Relaxed structures from a DFT study of RuCp2 adsorbed on bare C54-TiSi2(001)

They can include metastable forms and reference structures, such as a clean host or a free molecule. Learned potentials proposed many of the starting structures, and made any amorphous part.

A slab (C10H10RuSi64Ti32), relaxed in r2SCAN+rVV10 with the first 48 atoms held:
117
Lattice="12.5473 0 0 -1.763 12.492 0 0 0 27" pbc="T T F"
Si 4.962 0.254 5
Ti 2.242 0.781 5
Si 12.07 1.307 5
Si 9.447 1.816 5
Ti 6.727 2.342 5
Si 4.008 2.869 5
Si 1.384 3.377 5
Ti 11.212 3.904 5
Si 8.493 4.43 5
Si 5.869 4.939 5
Ti 3.15 5.465 5
Si 0.43 5.992 5
Si 10.354 6.5 5
Ti 7.635 7.027 5
Si 4.915 7.553 5
Si 2.292 8.062 5
Ti -0.428 8.588 5
Si 9.4 9.115 5
Si 6.776 9.623 5
Ti 4.057 10.15 5
Si 1.337 10.676 5
Si -1.286 11.184 5
Ti 8.542 11.711 5
Si 5.822 12.238 5
Ti 0 0 7.127
Si 9.828 0.527 7.127
Si 7.204 1.035 7.127
Ti 4.485 1.562 7.127
Si 1.765 2.088 7.127
Si 11.689 2.596 7.127
Ti 8.97 3.123 7.127
Si 6.25 3.65 7.127
Si 3.627 4.158 7.127
Ti 0.907 4.684 7.127
Si 10.735 5.211 7.127
Si 8.112 5.719 7.127
Ti 5.392 6.246 7.127
Si 2.673 6.773 7.127
Si 0.049 7.281 7.127
Ti 9.877 7.808 7.127
Si 7.157 8.334 7.127
Si 4.534 8.842 7.127
Ti 1.815 9.369 7.127
Si -0.905 9.896 7.127
Si 9.019 10.404 7.127
Ti 6.299 10.931 7.127
Si 3.58 11.457 7.127
Si 0.956 11.965 7.127
Si 0.892 1.062 9.247
Ti 2.684 3.116 9.239
Si 9.877 4.217 9.236
Ti -0.872 6.26 9.231
Si 0.908 8.291 9.247
Ti 8.087 9.377 9.243
Si 3.531 0.564 9.277
Si 8.033 2.086 9.317
Si 5.43 2.535 9.328
Si -0.019 3.706 9.283
Si 4.491 5.154 9.261
Si 1.866 5.663 9.283
Si 8.936 6.83 9.277
Si 6.31 7.297 9.256
Ti 3.609 7.793 9.327
Si 10.816 8.797 9.29
Si 5.357 9.924 9.271
Si 2.72 10.413 9.258
Ti 0.021 10.921 9.338
Si 9.86 11.44 9.259
Si 7.226 11.947 9.309
Ti 4.51 12.484 9.287
Ti 10.761 1.573 9.351
Ti 7.197 4.681 9.354
Si 11.251 0.047 11.372
Si 3.163 1.877 11.406
Ti 0.414 2.387 11.369
Si 10.42 3.219 11.358
Ti 5.034 3.854 11.437
Si 2.282 4.325 11.434
Ti 9.423 5.567 11.367
Si 6.704 6.192 11.362
Si 4.142 6.291 11.371
Ti 1.462 6.971 11.388
Si 11.297 7.466 11.445
Si 8.513 8.172 11.439
Ti 5.761 8.596 11.391
Si 3.033 9.268 11.38
Si 0.515 9.373 11.381
Ti 10.396 10.113 11.388
Si 4.914 11.099 11.388
Ti 2.093 11.693 11.368
Si -0.53 12.446 11.376
Ti 8.411 0.73 11.48
Si 7.931 3.325 11.489
Si -0.411 5.102 11.463
Si 7.618 10.577 11.456
Si 5.669 1.07 11.571
H 8.961 0.017 13.154
Ru 6.853 2.212 13.251
H 4.66 4.436 13.443
C 8.46 0.781 13.848
C 5.366 3.731 13.914
H 10.198 2.232 14.088
H 4.047 1.964 14.315
H 7.156 5.035 14.296
C 9.586 1.465 14.544
C 4.966 2.49 14.526
C 6.62 4.123 14.509
H 5.39 11.623 14.683
C 6.186 12.329 14.879
C 5.981 2.097 15.407
C 7.011 3.103 15.389
C 9.69 0.985 15.81
H 7.933 3.061 15.944
H 6.001 1.194 15.993
C 6.911 12.465 16.018
H 10.403 1.31 16.557
H 6.765 11.912 16.937

A slab (C10H10RuSi64Ti32), relaxed in r2SCAN+rVV10 with the first 48 atoms held:
117
Lattice="12.5473 0 0 -1.763 12.492 0 0 0 27" pbc="T T F"
Si 4.962 0.254 5
Ti 2.242 0.781 5
Si 12.07 1.307 5
Si 9.447 1.816 5
Ti 6.727 2.342 5
Si 4.008 2.869 5
Si 1.384 3.377 5
Ti 11.212 3.904 5
Si 8.493 4.43 5
Si 5.869 4.939 5
Ti 3.15 5.465 5
Si 0.43 5.992 5
Si 10.354 6.5 5
Ti 7.635 7.027 5
Si 4.915 7.553 5
Si 2.292 8.062 5
Ti -0.428 8.588 5
Si 9.4 9.115 5
Si 6.776 9.623 5
Ti 4.057 10.15 5
Si 1.337 10.676 5
Si -1.286 11.184 5
Ti 8.542 11.711 5
Si 5.822 12.238 5
Ti 0 0 7.127
Si 9.828 0.527 7.127
Si 7.204 1.035 7.127
Ti 4.485 1.562 7.127
Si 1.765 2.088 7.127
Si 11.689 2.596 7.127
Ti 8.97 3.123 7.127
Si 6.25 3.65 7.127
Si 3.627 4.158 7.127
Ti 0.907 4.684 7.127
Si 10.735 5.211 7.127
Si 8.112 5.719 7.127
Ti 5.392 6.246 7.127
Si 2.673 6.773 7.127
Si 0.049 7.281 7.127
Ti 9.877 7.808 7.127
Si 7.157 8.334 7.127
Si 4.534 8.842 7.127
Ti 1.815 9.369 7.127
Si -0.905 9.896 7.127
Si 9.019 10.404 7.127
Ti 6.299 10.931 7.127
Si 3.58 11.457 7.127
Si 0.956 11.965 7.127
Ti 2.689 3.123 9.242
Ti -0.87 6.24 9.239
Si 0.909 8.291 9.25
Si 2.726 10.423 9.24
Si 3.539 0.583 9.281
Si 0.906 1.079 9.253
Ti 10.762 1.571 9.319
Si 8.066 2.055 9.271
Si 5.426 2.554 9.279
Si -0.04 3.696 9.281
Si 9.883 4.186 9.256
Ti 7.178 4.692 9.333
Si 4.492 5.178 9.255
Si 1.856 5.668 9.279
Si 8.938 6.812 9.273
Si 6.29 7.332 9.285
Ti 3.592 7.799 9.331
Si 10.819 8.78 9.284
Ti 8.085 9.37 9.289
Si 5.359 9.946 9.325
Ti 0.024 10.93 9.345
Si 9.877 11.438 9.25
Si 7.241 11.91 9.332
Ti 4.52 12.485 9.3
Si 3.022 9.297 11.335
Si 11.282 0.072 11.357
Ti 8.54 0.743 11.43
Si 5.658 1.269 11.399
Ti 0.37 2.404 11.387
Si 10.232 3.052 11.373
Si 7.712 3.208 11.378
Ti 5.013 3.872 11.394
Ti 9.363 5.496 11.39
Si 6.668 6.195 11.401
Si 4.125 6.284 11.37
Ti 1.441 6.961 11.373
Si 8.724 8.079 11.393
Si 0.538 9.365 11.402
Ti 10.503 10.151 11.368
Ti 2.095 11.703 11.36
Si -0.529 12.48 11.395
Si 3.097 1.927 11.459
Si 2.277 4.304 11.459
Si -0.465 5.053 11.451
Si 11.282 7.423 11.462
Ti 5.875 8.716 11.479
Si 4.757 11.181 11.541
Si 7.858 10.573 11.552
H 5.677 7.862 13.165
Ru 6.305 10.839 13.286
H 8.612 1.418 13.451
C 8.461 0.436 13.931
C 5.738 8.765 13.869
H 3.503 9.057 14.178
H 8.802 12.208 14.227
H 6.267 0.486 14.412
C 7.757 12.123 14.484
C 7.235 0.043 14.582
H 7.75 8.066 14.641
C 4.445 8.74 14.605
C 6.705 8.231 14.866
C 7.188 11.222 15.397
C 5.773 11.47 15.447
C 4.651 8.27 15.863
C 6.055 7.957 16.026
H 7.711 10.464 15.955
H 5.064 10.91 16.034
H 3.899 8.16 16.633
H 6.503 7.567 16.931

A slab (C10H10RuSi64Ti32), relaxed in r2SCAN+rVV10 with the first 48 atoms held:
117
Lattice="12.5473 0 0 -1.763 12.492 0 0 0 27" pbc="T T F"
Si 4.962 0.254 5
Ti 2.242 0.781 5
Si 12.07 1.307 5
Si 9.447 1.816 5
Ti 6.727 2.342 5
Si 4.008 2.869 5
Si 1.384 3.377 5
Ti 11.212 3.904 5
Si 8.493 4.43 5
Si 5.869 4.939 5
Ti 3.15 5.465 5
Si 0.43 5.992 5
Si 10.354 6.5 5
Ti 7.635 7.027 5
Si 4.915 7.553 5
Si 2.292 8.062 5
Ti -0.428 8.588 5
Si 9.4 9.115 5
Si 6.776 9.623 5
Ti 4.057 10.15 5
Si 1.337 10.676 5
Si -1.286 11.184 5
Ti 8.542 11.711 5
Si 5.822 12.238 5
Ti 0 0 7.127
Si 9.828 0.527 7.127
Si 7.204 1.035 7.127
Ti 4.485 1.562 7.127
Si 1.765 2.088 7.127
Si 11.689 2.596 7.127
Ti 8.97 3.123 7.127
Si 6.25 3.65 7.127
Si 3.627 4.158 7.127
Ti 0.907 4.684 7.127
Si 10.735 5.211 7.127
Si 8.112 5.719 7.127
Ti 5.392 6.246 7.127
Si 2.673 6.773 7.127
Si 0.049 7.281 7.127
Ti 9.877 7.808 7.127
Si 7.157 8.334 7.127
Si 4.534 8.842 7.127
Ti 1.815 9.369 7.127
Si -0.905 9.896 7.127
Si 9.019 10.404 7.127
Ti 6.299 10.931 7.127
Si 3.58 11.457 7.127
Si 0.956 11.965 7.127
Ti 6.27 0.001 9.244
Ti 2.693 3.124 9.245
Ti 11.662 6.244 9.248
Si 6.283 7.331 9.245
Ti 8.091 9.371 9.249
Si 3.54 0.58 9.29
Si 0.909 1.065 9.26
Si 8.06 2.05 9.254
Si 5.42 2.562 9.323
Si -0.038 3.702 9.287
Si 9.877 4.187 9.263
Si 4.485 5.167 9.286
Si 1.858 5.667 9.292
Si 8.937 6.826 9.289
Ti 3.602 7.808 9.337
Si 0.905 8.297 9.263
Si 10.825 8.79 9.29
Si 5.353 9.952 9.288
Si 2.724 10.436 9.263
Ti 0.027 10.93 9.348
Si 9.877 11.419 9.261
Si 7.244 11.912 9.288
Ti 10.76 1.561 9.35
Ti 7.186 4.684 9.353
Si 6.689 6.252 11.347
Si 11.283 0.033 11.395
Ti 8.601 0.728 11.387
Ti 0.348 2.378 11.382
Si 7.708 3.143 11.371
Si 10.224 3.081 11.406
Si 2.226 4.306 11.447
Ti 9.35 5.516 11.376
Si 4.158 6.338 11.389
Ti 1.457 6.981 11.396
Ti 5.761 8.646 11.387
Si 3.078 9.315 11.395
Si 0.564 9.41 11.396
Ti 10.422 10.099 11.388
Ti 2.187 11.757 11.388
Si -0.512 12.448 11.396
Si 5.862 1.171 11.464
Si 3.106 1.921 11.45
Ti 5.001 3.863 11.496
Si -0.451 5.066 11.471
Si 11.269 7.423 11.474
Si 8.505 8.206 11.486
Si 7.672 10.556 11.468
Si 4.926 11.304 11.463
H 4.205 4.507 13.777
C 5.132 4.039 14.1
H 6.564 5.767 14.246
H 4.533 1.893 14.386
C 6.365 4.719 14.411
C 5.284 2.66 14.49
C 7.27 3.757 14.948
C 6.605 2.493 14.997
H 7.032 1.565 15.345
H 8.287 3.948 15.255
Ru 5.514 3.925 16.238
H 3.059 5.324 16.971
C 3.923 4.849 17.408
H 5.394 6.529 17.563
H 3.259 2.725 17.658
C 5.162 5.488 17.719
C 4.03 3.471 17.769
C 5.339 3.256 18.298
C 6.039 4.503 18.267
H 7.05 4.67 18.602
H 5.731 2.319 18.661

A slab (C10H10RuSi64Ti32), relaxed in rev-vdW-DF2 with the first 48 atoms held:
117
Lattice="12.6175 0 0 -1.7729 12.5619 0 0 0 27.1512" pbc="T T F"
Si 4.99 0.255 5.028
Ti 2.255 0.785 5.028
Si 12.138 1.314 5.028
Si 9.5 1.826 5.028
Ti 6.765 2.355 5.028
Si 4.03 2.885 5.028
Si 1.392 3.396 5.028
Ti 11.275 3.926 5.028
Si 8.541 4.455 5.028
Si 5.902 4.967 5.028
Ti 3.168 5.496 5.028
Si 0.432 6.026 5.028
Si 10.412 6.536 5.028
Ti 7.678 7.066 5.028
Si 4.942 7.595 5.028
Si 2.305 8.107 5.028
Ti -0.43 8.636 5.028
Si 9.453 9.166 5.028
Si 6.814 9.677 5.028
Ti 4.08 10.207 5.028
Si 1.344 10.736 5.028
Si -1.293 11.247 5.028
Ti 8.59 11.777 5.028
Si 5.855 12.306 5.028
Ti 0 0 7.167
Si 9.883 0.53 7.167
Si 7.244 1.041 7.167
Ti 4.51 1.571 7.167
Si 1.775 2.1 7.167
Si 11.755 2.611 7.167
Ti 9.02 3.141 7.167
Si 6.285 3.67 7.167
Si 3.647 4.181 7.167
Ti 0.912 4.71 7.167
Si 10.795 5.24 7.167
Si 8.157 5.751 7.167
Ti 5.422 6.281 7.167
Si 2.688 6.811 7.167
Si 0.049 7.322 7.167
Ti 9.932 7.852 7.167
Si 7.197 8.381 7.167
Si 4.559 8.892 7.167
Ti 1.825 9.421 7.167
Si -0.91 9.951 7.167
Si 9.069 10.462 7.167
Ti 6.334 10.992 7.167
Si 3.6 11.521 7.167
Si 0.961 12.032 7.167
Si 3.563 0.583 9.326
Si 0.909 1.079 9.307
Si 8.114 2.072 9.323
Si 5.446 2.575 9.328
Ti 2.704 3.142 9.297
Si -0.034 3.714 9.332
Si 9.935 4.201 9.31
Si 4.52 5.217 9.309
Si 1.86 5.704 9.329
Ti -0.876 6.275 9.293
Si 8.997 6.845 9.325
Si 6.323 7.366 9.339
Si 0.915 8.346 9.302
Si 10.873 8.833 9.33
Ti 8.133 9.421 9.339
Si 2.735 10.475 9.291
Si 9.938 11.509 9.303
Ti 10.823 1.578 9.361
Ti 7.217 4.718 9.373
Ti 3.611 7.846 9.376
Si 5.403 9.997 9.371
Ti 0.023 10.992 9.391
Si 7.268 11.978 9.382
Ti 4.541 12.557 9.355
Si 11.327 0.088 11.428
Ti 0.375 2.407 11.441
Si 10.289 3.037 11.441
Si 7.743 3.244 11.444
Ti 5.033 3.906 11.449
Ti 9.424 5.515 11.446
Si 4.148 6.347 11.439
Ti 1.444 7.014 11.427
Si 3.044 9.337 11.408
Ti 10.545 10.205 11.418
Ti 2.127 11.774 11.408
Ti 8.579 0.748 11.486
Si 5.716 1.304 11.462
Si 3.127 1.918 11.517
Si 2.267 4.34 11.522
Si -0.45 5.075 11.518
Si 6.716 6.205 11.466
Si 11.335 7.477 11.524
Si 8.749 8.108 11.465
Ti 5.922 8.762 11.532
Si 0.537 9.447 11.465
Si -0.535 12.523 11.46
Si 7.893 10.635 11.605
Si 4.8 11.224 11.582
H 5.762 7.89 13.214
Ru 6.334 10.89 13.349
H 8.646 1.424 13.496
C 5.824 8.797 13.928
C 8.482 0.431 13.974
H 3.578 9.043 14.271
H 8.822 12.279 14.318
H 6.268 0.486 14.418
C 7.241 0.039 14.608
C 7.764 12.192 14.556
H 7.873 8.129 14.665
C 4.54 8.746 14.688
C 6.822 8.276 14.909
C 7.176 11.296 15.472
C 5.755 11.544 15.496
C 4.777 8.272 15.945
C 6.193 7.982 16.083
H 7.693 10.54 16.053
H 5.031 10.989 16.084
H 4.033 8.14 16.731
H 6.665 7.593 16.985

A slab (C10H10RuSi64Ti32), relaxed in vdW-DF2 with the first 48 atoms held:
117
Lattice="12.8861 0 0 -1.8106 12.8293 0 0 0 27.729" pbc="T T F"
Si 5.096 0.261 5.135
Ti 2.303 0.802 5.135
Si 12.396 1.342 5.135
Si 9.702 1.865 5.135
Ti 6.909 2.405 5.135
Si 4.116 2.946 5.135
Si 1.421 3.468 5.135
Ti 11.515 4.009 5.135
Si 8.722 4.55 5.135
Si 6.028 5.072 5.135
Ti 3.235 5.613 5.135
Si 0.442 6.154 5.135
Si 10.634 6.676 5.135
Ti 7.841 7.217 5.135
Si 5.048 7.757 5.135
Si 2.354 8.28 5.135
Ti -0.44 8.82 5.135
Si 9.654 9.361 5.135
Si 6.959 9.883 5.135
Ti 4.166 10.424 5.135
Si 1.373 10.964 5.135
Si -1.321 11.486 5.135
Ti 8.773 12.027 5.135
Si 5.979 12.568 5.135
Ti 0 0 7.319
Si 10.093 0.541 7.319
Si 7.399 1.063 7.319
Ti 4.606 1.604 7.319
Si 1.813 2.144 7.319
Si 12.005 2.666 7.319
Ti 9.212 3.207 7.319
Si 6.419 3.749 7.319
Si 3.725 4.27 7.319
Ti 0.931 4.811 7.319
Si 11.025 5.352 7.319
Si 8.331 5.873 7.319
Ti 5.538 6.415 7.319
Si 2.745 6.956 7.319
Si 0.05 7.478 7.319
Ti 10.144 8.019 7.319
Si 7.35 8.559 7.319
Si 4.656 9.081 7.319
Ti 1.864 9.622 7.319
Si -0.929 10.163 7.319
Si 9.262 10.685 7.319
Ti 6.469 11.226 7.319
Si 3.677 11.766 7.319
Si 0.982 12.288 7.319
Si 3.639 0.603 9.511
Si 1.024 1.007 9.502
Ti 11.071 1.606 9.499
Si 5.545 2.642 9.464
Si 0.12 3.712 9.495
Si 10.065 4.3 9.473
Si 4.695 5.335 9.479
Si 1.748 5.912 9.498
Si 9.188 6.992 9.464
Ti 3.669 8.015 9.49
Si 0.847 8.618 9.496
Si 11.107 9.016 9.497
Ti 8.292 9.621 9.528
Si 2.804 10.653 9.465
Si 10.145 11.79 9.472
Si 8.369 2.162 9.563
Ti 2.784 3.218 9.629
Ti 7.377 4.814 9.563
Ti 11.97 6.399 9.622
Si 6.391 7.487 9.582
Si 5.547 10.209 9.56
Ti 0.021 11.232 9.554
Si 7.388 12.216 9.553
Ti 4.662 12.826 9.554
Si 11.491 3.898 11.405
Si 3.268 5.736 11.411
Ti 10.638 10.427 11.544
Ti 2.318 12.004 11.546
Si 11.453 0.144 11.602
Si 6.17 1.62 11.591
Ti 0.586 2.33 11.617
Ti 5.189 3.999 11.629
Ti 9.563 5.635 11.627
Ti 1.282 7.305 11.615
Si 8.623 8.039 11.601
Si 3.233 9.45 11.583
Ti 8.698 0.695 11.666
Si 8.203 3.323 11.721
Si 6.567 6.307 11.72
Si 0.766 9.855 11.737
Si 11.099 7.898 11.822
Ti 6.111 9 11.76
Si 8.028 10.962 11.769
Si 4.905 11.383 11.777
Si -0.775 12.611 11.763
Si 3.691 1.711 11.851
Si 2.633 3.673 12.558
Si -0.759 5.94 12.574
H 5.696 8.155 13.485
Ru 6.47 11.127 13.583
H 8.99 1.403 13.789
C 5.861 8.99 14.227
C 8.774 0.462 14.305
H 3.639 9.371 14.632
H 9.028 12.478 14.694
H 6.573 0.654 14.754
C 7.51 0.156 14.945
C 7.973 12.448 14.912
H 7.884 8.215 14.953
C 4.591 9.049 15.031
C 6.856 8.434 15.205
C 7.328 11.589 15.822
C 5.919 11.921 15.838
C 4.837 8.609 16.298
C 6.244 8.23 16.407
H 7.794 10.818 16.41
H 5.17 11.424 16.43
H 4.117 8.547 17.103
H 6.712 7.848 17.304

A slab (C10H10RuSi64Ti32), relaxed in optB88-vdW with the first 48 atoms held:
117
Lattice="12.6778 0 0 -1.7814 12.6219 0 0 0 27.2808" pbc="T T F"
Si 5.014 0.257 5.052
Ti 2.265 0.789 5.052
Si 12.195 1.321 5.052
Si 9.545 1.835 5.052
Ti 6.797 2.366 5.052
Si 4.05 2.899 5.052
Si 1.398 3.412 5.052
Ti 11.329 3.945 5.052
Si 8.581 4.476 5.052
Si 5.93 4.99 5.052
Ti 3.183 5.522 5.052
Si 0.434 6.054 5.052
Si 10.462 6.568 5.052
Ti 7.714 7.1 5.052
Si 4.966 7.632 5.052
Si 2.316 8.146 5.052
Ti -0.433 8.677 5.052
Si 9.498 9.21 5.052
Si 6.847 9.723 5.052
Ti 4.099 10.256 5.052
Si 1.351 10.787 5.052
Si -1.299 11.3 5.052
Ti 8.631 11.833 5.052
Si 5.883 12.365 5.052
Ti 0 0 7.201
Si 9.93 0.532 7.201
Si 7.279 1.046 7.201
Ti 4.532 1.578 7.201
Si 1.783 2.11 7.201
Si 11.811 2.623 7.201
Ti 9.063 3.156 7.201
Si 6.315 3.688 7.201
Si 3.665 4.201 7.201
Ti 0.916 4.733 7.201
Si 10.847 5.265 7.201
Si 8.196 5.779 7.201
Ti 5.448 6.311 7.201
Si 2.701 6.843 7.201
Si 0.049 7.357 7.201
Ti 9.98 7.889 7.201
Si 7.231 8.421 7.201
Si 4.581 8.934 7.201
Ti 1.834 9.466 7.201
Si -0.914 9.999 7.201
Si 9.113 10.512 7.201
Ti 6.364 11.045 7.201
Si 3.617 11.576 7.201
Si 0.966 12.089 7.201
Ti 2.718 3.152 9.333
Si 9.979 4.223 9.346
Si 4.551 5.239 9.346
Ti -0.878 6.308 9.328
Si 0.923 8.383 9.345
Si 2.747 10.522 9.33
Si 9.994 11.56 9.341
Si 3.581 0.588 9.361
Si 0.912 1.085 9.351
Ti 10.877 1.586 9.408
Si 8.161 2.078 9.363
Si 5.477 2.574 9.365
Si -0.03 3.739 9.378
Ti 7.254 4.74 9.429
Si 1.866 5.723 9.374
Si 9.035 6.892 9.364
Si 6.349 7.406 9.38
Ti 3.628 7.881 9.42
Si 10.927 8.87 9.365
Ti 8.169 9.465 9.377
Si 5.431 10.047 9.414
Ti 0.026 11.044 9.44
Si 7.303 12.028 9.419
Ti 4.567 12.614 9.395
Ti 2.131 11.831 11.44
Si 11.377 0.056 11.469
Ti 8.639 0.746 11.516
Si 5.747 1.305 11.51
Ti 0.388 2.435 11.477
Si 10.37 3.097 11.489
Si 7.824 3.234 11.493
Ti 5.086 3.918 11.475
Ti 9.442 5.546 11.47
Si 4.125 6.326 11.489
Si 6.7 6.257 11.511
Ti 1.45 7.035 11.461
Si 8.799 8.153 11.521
Si 3.067 9.398 11.453
Si 0.566 9.472 11.523
Ti 10.615 10.251 11.451
Si -0.557 12.604 11.518
Si 3.168 1.923 11.571
Si 2.34 4.283 11.62
Si -0.499 5.16 11.607
Si 11.37 7.512 11.575
Ti 5.949 8.81 11.572
Si 4.825 11.287 11.641
Si 7.965 10.629 11.686
H 5.7 7.967 13.269
Ru 6.377 10.94 13.397
H 8.765 1.407 13.555
C 8.589 0.426 14.038
C 5.806 8.855 13.988
H 3.572 9.167 14.352
H 8.903 12.288 14.363
H 6.386 0.529 14.511
C 7.849 12.225 14.609
C 7.348 0.063 14.687
H 7.838 8.133 14.714
C 4.527 8.848 14.761
C 6.796 8.31 14.963
C 7.253 11.341 15.53
C 5.839 11.621 15.569
C 4.763 8.378 16.018
C 6.171 8.046 16.145
H 7.759 10.577 16.103
H 5.112 11.085 16.164
H 4.028 8.272 16.811
H 6.641 7.654 17.043

The free adsorbate (C10H10Ru), relaxed in optB88-vdW:
21
C10H10Ru
Ru 0 0 0
C -0.795 -0.016 -2.045
C 0.636 0.024 -2.1
C 1.07 1.234 -1.466
C -0.093 1.941 -1.019
C -1.246 1.169 -1.377
H -1.426 -0.8 -2.446
H 1.276 -0.724 -2.55
H 2.096 1.561 -1.353
H -0.099 2.897 -0.509
H -2.277 1.438 -1.185
C 0.798 -1.723 1.1
C -0.633 -1.751 1.161
C -1.071 -0.562 1.831
C 0.089 0.2 2.184
C 1.245 -0.517 1.732
H 1.432 -2.484 0.662
H -1.271 -2.537 0.777
H -2.098 -0.293 2.042
H 0.093 1.148 2.708
H 2.275 -0.206 1.855
